Relaxed structures: amorphous Si86Zr14 oxynitride with 7% N

A learned potential made each cell by melting and quenching, and DFT then relaxed it at 0 K.

A cell of the glass, with its volume free (N4O62Si29Zr5), relaxed in r2SCAN+rVV10:
100
Lattice="11.6032 0 0 0 11.6032 0 0 0 11.6032" pbc="T T T"
O 1.098 2.443 0.073
O 6.95 8.525 0.237
Si 2.208 3.6 0.324
Zr 0.137 0.831 0.422
Si 7.937 7.234 0.485
O 5.833 10.981 0.764
O 1.626 4.915 1.115
O 3.439 2.996 1.224
Si 5.568 5.584 1.24
O 7.11 6.055 1.198
Si 10.806 7.984 1.152
O 1.572 11.203 1.198
Si 6.573 9.691 1.333
N 9.167 7.689 1.551
O 10.577 1.788 1.684
O 4.542 6.728 1.733
O 3.134 8.983 1.72
O 0.275 7.025 1.861
O 10.715 9.495 1.895
O 8.004 10.187 1.96
O 10.805 4.536 2.088
O 5.459 4.305 2.233
Si 0.562 5.483 2.225
Si 2.491 10.385 2.251
Si 9.148 9.164 2.427
Si 4.298 8.122 2.482
O 5.684 8.973 2.489
Si 11.004 3.013 2.636
Si 4.293 3.251 2.588
O 3.784 11.198 2.846
O 1.046 2.959 2.891
O 4.921 1.874 3.151
O 1.591 9.968 3.552
O 3.334 3.833 3.761
Si 4.703 0.441 3.857
N 1.08 5.402 3.91
O 3.871 7.778 3.994
O 8.988 8.957 4.017
O 0.419 0.65 4.086
Si 1.769 3.823 4.119
O 10.463 2.752 4.159
O 6.183 11.476 4.354
O 11.042 7.44 4.615
Si 0.764 10.783 4.658
Si 0.026 1.948 5
Si 10.157 8.69 5.092
O 11.023 10.045 5.111
Si 0.624 6.486 5.185
O 3.897 0.509 5.291
O 6.704 2.193 5.4
N 1.296 2.958 5.512
Si 3.408 7.938 5.522
Si 6.989 0.618 5.568
O 8.595 0.336 5.681
O 1.849 7.463 5.655
O 5.057 4.512 5.844
O 3.706 9.47 5.953
O 1.611 10.986 6.011
Si 3.2 10.969 6.255
O 10.999 1.341 6.353
O 11.531 5.754 6.482
O 4.307 7.014 6.508
O 9.543 8.463 6.57
Si 9.698 0.589 6.843
Zr 5.655 2.972 6.863
Si 4.273 5.461 6.928
O 2.751 4.934 7.05
O 6.412 0.36 7.104
Zr 1.753 3.288 7.549
O 9.485 4.451 7.742
O 9.983 10.853 7.671
Si 9.176 9.438 7.806
O 7.602 9.773 7.794
O 3.468 11.385 7.765
Si 10.918 5.25 7.898
O 9.226 1.662 8.046
O 3.99 2.395 8.084
O 7.152 3.354 8.074
O 5.033 4.991 8.292
O 1.654 1.537 8.529
Si 8.686 3.267 8.461
O 0.286 4.133 8.509
Si 6.816 11.034 8.458
Si 3.165 1.03 8.735
O 10.686 6.45 8.945
O 9.604 8.796 9.199
O 5.484 10.674 9.253
N 7.618 0.307 9.692
Si 9.015 1.188 9.83
O 8.91 2.845 10.022
Zr 4.737 3.933 10.01
Si 9.995 7.455 9.989
O 3.626 0.783 10.237
O 2.789 3.934 10.449
O 10.322 0.618 10.564
O 5.803 2.434 10.641
Zr 5.585 0.454 10.729
O 8.671 6.803 10.685
O 11.04 7.917 11.155
O 5.177 5.26 11.327

A cell of the glass, with its volume free (N6O61Si30Zr5), relaxed in r2SCAN+rVV10:
102
Lattice="11.1489 0 0 0 11.1489 0 0 0 11.1489" pbc="T T T"
O 4.108 6.602 0.081
O 8.542 8.788 0.319
N 7.408 6.01 0.377
O 3.469 0.649 0.512
Si 8.998 5.357 0.611
Zr 6.835 7.959 0.62
O 8.385 1.177 0.839
N 4.53 3.034 0.791
N 8.658 3.735 0.829
Zr 6.489 4.18 0.776
O 2.367 4.799 0.793
Si 2.552 6.405 0.763
O 1.825 10.128 1.298
Si 3.1 3.532 1.563
O 1.829 2.511 1.858
O 9.726 6.064 1.906
Si 8.975 1.204 2.325
O 2.285 6.921 2.261
O 10.612 1.384 2.356
O 6.341 8.726 2.356
Si 2.514 10.279 2.744
O 6.198 4.306 2.757
Si 0.93 1.708 2.903
O 8.532 10.915 2.914
N 4.2 10.523 3.016
O 3.556 3.979 3.075
O 8.355 2.285 3.399
Si 10.206 5.988 3.426
Si 5.391 9.355 3.434
O 1.728 0.384 3.475
O 5.3 1.974 3.635
Si 5.049 3.622 3.628
O 10.886 4.54 3.697
Si 1.727 7.493 3.702
O 2.122 9.046 3.667
N 0.039 7.333 3.94
Si 4.791 0.549 4.138
O 4.876 8.15 4.332
O 6.234 10.585 4.339
O 0.838 2.336 4.445
Si 8.088 10.489 4.409
O 9.084 6.366 4.584
N 8.661 9.047 4.807
O 2.663 6.864 4.903
Si 9.748 7.872 4.872
Si 8.362 2.171 5.022
Si 11.038 3.583 4.975
O 5.06 4.176 5.148
O 3.748 0.717 5.342
O 8.405 0.594 5.399
O 9.662 2.982 5.534
Si 3.948 7.643 5.553
O 7.109 2.762 5.808
Zr 1.792 0.527 5.924
O 0.815 9.903 5.877
O 0.662 4.269 6.206
Si 6.004 3.759 6.387
O 3.487 8.88 6.447
O 4.953 6.752 6.468
O 10.208 7.99 6.646
O 6.724 5.012 7.11
O 0.612 1.8 7.224
O 7.537 7.477 7.226
Si 0.066 9.332 7.183
Si 6.238 6.513 7.404
O 5.087 3.047 7.487
Si 0.965 3.363 7.526
O 2.469 0.094 7.667
O 2.522 3.501 7.831
Si 9.044 7.378 7.781
O 10.365 10.532 7.769
O 9.448 5.838 8.029
Zr 3.577 9.758 8.228
O 1.092 8.68 8.316
O 5.373 10.512 8.393
Si 3.941 3.322 8.57
O 11.126 3.809 8.734
O 0.768 6.184 8.695
O 3.196 7.28 8.839
O 5.736 6.741 8.958
Si 10.601 5.311 9.061
O 9.326 8.291 9.055
Zr 10.815 0.776 9.189
Si 1.6 7.428 9.255
O 4.147 4.748 9.351
O 3.936 2.052 9.525
O 7.795 10.436 9.507
Si 4.312 6.325 9.603
O 9.385 2.016 9.73
Si 6.194 10.481 9.793
Si 9.007 9.53 10.115
O 2.809 9.73 10.08
O 1.253 0.766 10.351
O 6.875 2.838 10.425
O 10.297 10.412 10.382
O 10.095 5.557 10.55
O 5.795 9.062 10.502
O 5.786 0.575 10.739
Si 8.381 2.437 10.921
O 1.585 7.228 10.876
Si 4.563 1.635 10.977
Si 2.283 10.893 11.063

A cell of the glass, with its volume free (N4O62Si29Zr5), relaxed in r2SCAN+rVV10:
100
Lattice="11.0339 0 0 0 11.0339 0 0 0 11.0339" pbc="T T T"
Si 4.087 6.964 0.013
O 6.246 1.025 0.179
O 5.483 6.293 0.487
Si 2.248 4.476 0.625
O 7.766 5.004 0.826
O 7.916 8.866 0.753
Si 3.212 9.767 0.907
O 0.25 1.487 1.014
O 8.502 2.024 0.987
O 3.627 8.192 0.972
O 3.345 3.459 1.25
O 0.749 7.478 1.163
O 10.096 3.914 1.356
Si 9.997 2.316 1.518
O 4.459 10.617 1.455
Si 5.686 0.582 1.641
O 9.454 10.374 1.69
O 1.303 5.066 1.841
O 1.918 10.066 1.806
Si 8.905 4.857 1.965
Si 8.035 9.679 2.195
Si 0.451 6.377 2.321
O 5.211 1.922 2.403
O 6.861 10.759 2.441
Zr 0.29 10.994 2.356
N 9.761 6.269 2.505
Si 4.149 3.141 2.623
O 9.931 1.713 3.054
O 7.202 6.534 3.069
O 4.899 4.468 3.171
O 8.358 4.063 3.289
O 8.476 8.74 3.41
Si 8.644 7.104 3.576
O 3.018 2.711 3.723
O 1.061 6.97 3.742
Zr 5.828 5.832 4.244
O 0.487 10.806 4.276
Zr 9.16 2.786 4.577
O 4.797 7.54 4.575
O 3.185 9.873 4.875
O 0.14 2.93 5.136
N 8.879 6.837 5.196
O 4.989 2.452 5.304
Si 3.389 2.649 5.304
Si 1.154 7.042 5.346
O 7.552 1.967 5.367
Si 3.881 8.555 5.395
O 6.873 5.338 5.831
Zr 1.598 10.838 5.886
O 2.613 1.459 6.045
O 9.572 4.526 6.008
O 1.048 5.583 6.024
O 2.585 7.633 5.954
O 0.123 8.107 6.044
O 3.165 4.066 6.079
Si 6.182 1.841 6.186
Si 9.54 7.83 6.333
O 5.854 0.242 6.352
Si 10.777 3.512 6.585
Si 8.356 5.534 6.586
O 8.875 9.273 6.634
O 4.589 8.905 6.881
Si 2.089 4.791 7.045
O 9.679 2.394 7.078
O 0.13 0.207 7.186
Si 5.37 10.252 7.486
O 6.138 2.634 7.611
N 9.1 6.789 7.625
N 0.986 3.68 7.774
O 7.975 4.553 7.928
O 2.308 9.963 7.88
Si 10.114 1.113 7.957
O 2.78 5.866 7.99
Si 8.256 9.825 8.008
O 8.723 0.308 8.064
O 6.681 9.641 8.193
Zr 2.834 7.841 8.29
O 4.494 0.017 8.572
Si 7.008 3.52 8.659
Si 2.92 11.013 9.004
O 2.327 1.493 9.073
Si 1.165 2.656 9.212
Si 8.846 7.141 9.238
O 10.794 1.803 9.288
O 8.803 8.872 9.3
O 7.834 2.419 9.524
O 4.27 7.628 9.569
O 1.367 7.813 9.573
O 6.161 4.363 9.795
O 7.46 6.643 9.833
O 10.061 6.854 10.276
O 8.543 0.055 10.428
O 2.851 10.244 10.424
O 1.483 3.657 10.459
Si 0.254 7.843 10.712
Si 7.745 1.418 10.757
Si 6.711 5.554 10.772
O 10.678 9.357 10.837
O 2.981 5.778 11.029
Si 9.097 9.708 10.984

A cell of the glass, with its volume free (N4O60Si29Zr4), relaxed in r2SCAN+rVV10:
97
Lattice="11.2746 0 0 0 11.2746 0 0 0 11.2746" pbc="T T T"
O 7.382 0.376 0.111
O 6.003 9.262 0.391
Si 4.338 9.088 0.491
Si 6.327 1.497 0.594
O 10.046 2.681 0.585
Si 7.329 10.113 0.592
Si 7.119 4.456 0.709
O 7.044 2.874 0.997
O 1.843 6.329 1.044
N 3.615 10.422 1.073
Si 0.66 5.211 1.209
Si 2.964 3.461 1.312
O 4.165 7.616 1.325
O 3.313 1.921 1.612
O 5.618 0.896 1.914
N 1.316 3.745 1.885
Si 3.263 6.415 1.886
Si 3.983 0.45 1.985
O 7.238 5.214 2.135
O 7.891 10.071 2.134
O 8.585 7.521 2.173
N 3.686 4.773 2.253
O 10.872 5.745 2.331
O 10.553 9.362 2.268
Zr 10.641 2.008 2.351
O 0.601 0.38 2.527
Si 9.031 9.005 2.59
Si 7.854 6.354 3.048
O 9.071 1.029 3.089
Si 0.446 10.172 3.107
O 1.69 9.146 3.229
O 2.831 6.792 3.488
O 3.798 0.196 3.612
O 10.191 3.49 3.593
Zr 2.281 4.471 3.809
Si 10.492 5.06 3.768
O 6.125 10.256 4.044
O 9.062 5.836 4.132
O 6.875 6.982 4.144
Zr 7.706 0.123 4.189
Si 2.573 8.246 4.23
O 8.832 9.294 4.227
O 2.432 2.552 4.278
O 3.946 8.978 4.591
Si 4.618 10.442 4.559
O 11.209 10.274 4.675
N 0.524 5.257 4.811
O 6.781 1.336 5.475
Si 9.988 9.636 5.478
O 1.883 7.895 5.643
Zr 8.105 7.302 5.716
Si 2.813 2.496 5.841
O 8.926 10.894 5.986
O 4.401 2.432 6.07
O 9.939 8.193 6.145
O 4.667 11.101 6.064
O 2.373 4.069 6.21
Si 5.452 1.221 6.39
Si 0.897 4.842 6.401
O 1.997 1.429 6.744
O 7.113 8.604 6.852
O 11.085 3.856 7.065
Si 2.005 7.489 7.198
O 7.698 6.242 7.334
O 10.841 10.487 7.299
O 1.284 6.052 7.387
Si 9.446 0.094 7.484
O 9.715 1.657 7.55
O 3.521 7.561 7.761
O 5.768 1.354 7.985
Si 7.23 7.593 8.144
O 1.149 8.503 8.075
Si 10.654 2.818 8.217
Si 1.927 1.218 8.371
Si 0.502 9.854 8.524
O 8.649 10.717 8.716
O 1.602 10.978 8.814
O 0.698 2.147 8.882
O 3.329 1.622 8.992
O 4.938 3.698 9.004
O 5.888 7.472 8.991
O 8.512 8.065 9.024
Si 4.869 2.076 9.13
Si 4.283 7.472 9.202
O 9.791 3.538 9.342
Si 9.122 9.415 9.631
O 10.737 9.53 9.711
O 3.875 6.025 9.803
O 3.89 8.644 10.226
Si 4.497 4.629 10.264
O 5.346 1.708 10.613
Si 9.864 3.969 10.894
O 3.314 3.819 11.039
O 11.132 4.976 11.099
O 8.601 9.454 11.132
O 8.478 4.765 11.175
O 5.8 4.929 11.19

A cell of the glass, with its volume free (N4O60Si28Zr5), relaxed in r2SCAN+rVV10:
97
Lattice="11.2113 0 0 0 11.2113 0 0 0 11.2113" pbc="T T T"
O 4.053 1.496 0.118
O 3.963 10.309 0.123
Si 1.318 7.451 0.212
Zr 10.144 10.02 0.173
Si 4.636 3.019 0.268
O 9.41 2.391 0.569
O 9.857 6.006 0.634
O 7.351 6.863 0.904
Si 4.008 0.279 1.225
O 10.878 0.423 1.223
O 9.296 8.608 1.293
Si 8.879 7.073 1.463
O 0.415 3.216 1.631
Si 10.573 1.959 1.664
O 1.135 6.898 1.721
O 4.905 3.261 1.823
O 5.352 0.279 2.144
O 2.746 0.526 2.226
Zr 0.963 5.014 2.406
O 2.831 4.606 2.663
O 8.966 6.65 3.032
Si 4.137 3.791 3.121
O 10.073 1.964 3.212
O 1.259 9.981 3.374
O 6.45 9.544 3.576
Si 5.413 10.764 3.592
Si 2.532 10.947 3.641
O 3.924 10.125 3.841
O 3.77 2.498 4.022
O 5.152 4.702 3.953
O 5.301 7.289 4.093
O 0.384 5.348 4.224
O 10.368 8.522 4.181
Si 9.193 7.437 4.443
Si 0.149 9.712 4.531
Si 9.871 1.3 4.658
Si 6.275 8.405 4.718
O 10.483 11.031 4.747
O 5.807 0.475 4.849
O 8.292 1.209 4.879
Si 4.919 5.952 4.94
O 7.793 7.98 5.003
N 2.347 0.595 5.177
Si 3.002 2.193 5.396
O 3.352 6.004 5.394
O 1.75 3.214 5.519
O 9.775 6.508 5.624
Si 0.02 5.829 5.724
Si 7.067 0.826 5.832
O 10.55 2.167 5.846
O 1.119 9.485 5.843
O 5.538 9.042 6.06
N 5.874 5.932 6.27
O 1.146 6.767 6.42
O 6.557 2.189 6.538
Si 0.456 3.127 6.494
Si 1.857 10.773 6.485
O 3.949 2.481 6.698
O 11.026 4.573 6.712
Si 2.714 6.544 6.778
O 7.448 10.979 6.972
Si 4.446 9.181 7.241
Si 6.648 5.095 7.333
O 3.462 7.918 7.253
O 3.282 10.423 7.317
O 0.774 0.144 7.532
Si 5.338 2.45 7.556
O 8.76 8.316 7.593
O 8.109 5.584 7.763
O 1.016 2.658 7.938
O 2.918 5.597 8.076
N 6.034 3.876 8.329
Si 8.667 6.969 8.427
Zr 7.622 9.707 8.536
O 5.232 9.61 8.614
Si 0.845 1.261 8.721
O 5.127 1.334 8.705
O 9.992 6.56 9.23
O 8.318 2.661 9.403
O 2.139 0.783 9.547
O 7.478 7.456 9.515
Zr 3.936 11.186 9.525
O 10.72 1.437 9.631
Si 7.027 3.582 9.73
O 10.455 4.054 10.033
Zr 3.393 5.836 9.983
N 8.767 10.3 9.967
Si 9.728 2.609 10.213
O 7.551 4.997 10.329
O 5.281 6.324 10.342
Si 10.547 5.607 10.402
O 0.924 6.001 10.563
Si 6.84 6.431 10.651
O 6.097 2.912 10.833
O 3.597 4.042 10.814
O 2.848 7.5 10.914
O 0.452 8.723 10.973

A cell of the glass, with its volume free (N6O61Si30Zr5), relaxed in r2SCAN+rVV10:
102
Lattice="11.2625 0 0 0 11.2625 0 0 0 11.2625" pbc="T T T"
Si 1.874 9.259 0.124
Si 4.898 10.025 0.08
O 7.065 6.993 0.364
O 9.851 0.933 0.65
Si 8.108 5.908 0.938
Zr 5.289 1.777 1.141
O 2.005 4.312 1.101
O 7.743 2.385 1.152
O 3.444 1.1 1.282
Si 0.181 10.819 1.303
O 9.447 6.631 1.513
O 4.528 3.531 1.661
N 1.341 9.441 1.681
O 5.091 9.77 1.687
O 0.893 0.913 1.809
Si 9.106 1.804 1.891
O 7.562 5.056 2.215
Si 3.077 3.927 2.264
O 7.595 10.04 2.353
N 10.371 10.108 2.42
Si 2.37 1.188 2.464
O 9.955 3.017 2.515
Si 6.068 10.378 2.821
Si 0.383 9.09 3.04
N 5.775 0.787 3.053
O 8.825 0.863 3.146
O 2.389 2.692 3.083
Si 9.811 6.69 3.138
Si 8.915 10.49 3.199
O 3.331 5.168 3.291
O 11.067 7.649 3.343
O 10.521 5.271 3.519
O 2.765 0.094 3.577
Si 7.519 5.544 3.759
Si 10.029 3.829 3.915
O 5.959 5.552 4.046
N 8.416 6.896 4.12
O 4.159 7.474 4.112
Si 4.395 5.899 4.222
O 5.918 9.524 4.229
O 1.07 9.555 4.419
O 8.355 4.075 4.502
Si 5.671 1.488 4.593
O 5.013 3.009 4.561
O 8.875 9.879 4.682
Si 2.309 10.495 4.862
Si 4.787 8.663 5.027
O 10.81 3.195 5.138
O 7.165 1.769 5.252
O 3.511 9.543 5.406
O 4.835 0.665 5.726
O 4.303 5.369 5.809
Si 7.793 3.116 5.865
Zr 7.888 8.674 5.929
O 1.857 0.245 5.982
Si 4.976 3.843 5.966
O 5.743 7.929 6.155
O 6.571 4.06 6.407
O 9.01 2.846 6.847
Si 10.696 3.07 6.818
O 4.114 3.08 7.021
O 9.06 7.739 7.213
Si 4.544 0.515 7.328
O 7.511 9.973 7.328
Si 1.596 0.881 7.454
N 0.478 2.044 7.49
O 10.795 4.567 7.498
Zr 5.073 6.6 7.81
O 4.792 10.283 7.837
O 3.165 1.125 7.998
O 5.712 1.306 8.24
O 1.269 6.366 8.36
O 1.272 10.802 8.378
O 4.924 4.857 8.631
O 3.571 7.555 8.587
Si 0.02 5.394 8.782
Si 9.558 7.864 8.752
O 6.588 6.964 8.94
O 10.695 9.029 8.861
Zr 6.511 10.63 8.927
Zr 4.541 2.972 9.003
O 10.268 0.406 9.347
O 10.11 6.423 9.259
Si 0.021 10.447 9.26
Si 2.327 6.973 9.424
O 8.452 8.389 9.827
O 8.806 2.522 10.032
O 0.573 4.502 10.05
O 2.945 3.177 10.153
O 7.865 0.099 10.262
Si 9.163 0.97 10.336
Si 6.96 7.857 10.251
N 5.908 9.139 10.348
O 2.828 5.8 10.417
O 1.569 8.033 10.41
O 6.113 2.975 10.595
Si 2.06 4.399 10.742
O 5.287 0.304 10.934
Si 7.673 3.242 10.942
O 0.582 10.409 10.896
O 3.319 9.796 11.037
O 8.223 4.745 11.075
